Relaxed crystal structures

Co2Ni3 (I4/mmm), relaxed in r2SCAN:
{"group": "I4/mmm", "cell": {"a": 2.442, "c": 17.765}, "sites": [["Co", "4e", 0, 0, 0.3991], ["Ni", "2a", 0, 0, 0], ["Ni", "4e", 0, 0, 0.2]]}

CoNi7Si8 (Pm), relaxed in r2SCAN:
{"group": "Pm", "cell": {"a": 10.231, "b": 3.303, "c": 5.611, "beta": 90.08}, "sites": [["Co", "1a", 0, 0, 0], ["Ni", "1a", 0.5001, 0, -0.0025], ["Ni", "1a", 0.2497, 0, 0.1184], ["Ni", "1a", 0.7497, 0, 0.1195], ["Ni", "1b", 0.0069, 0.5, 0.6175], ["Ni", "1b", 0.5075, 0.5, 0.6192], ["Ni", "1b", 0.2552, 0.5, 0.4977], ["Ni", "1b", 0.7586, 0.5, 0.4999], ["Si", "1a", 0.161, 0, 0.73], ["Si", "1a", 0.6648, 0, 0.7281], ["Si", "1a", 0.4127, 0, 0.3899], ["Si", "1a", 0.9169, 0, 0.3843], ["Si", "1b", 0.0901, 0.5, 0.2226], ["Si", "1b", 0.594, 0.5, 0.229], ["Si", "1b", 0.3434, 0.5, 0.8885], ["Si", "1b", 0.8479, 0.5, 0.8949]]}
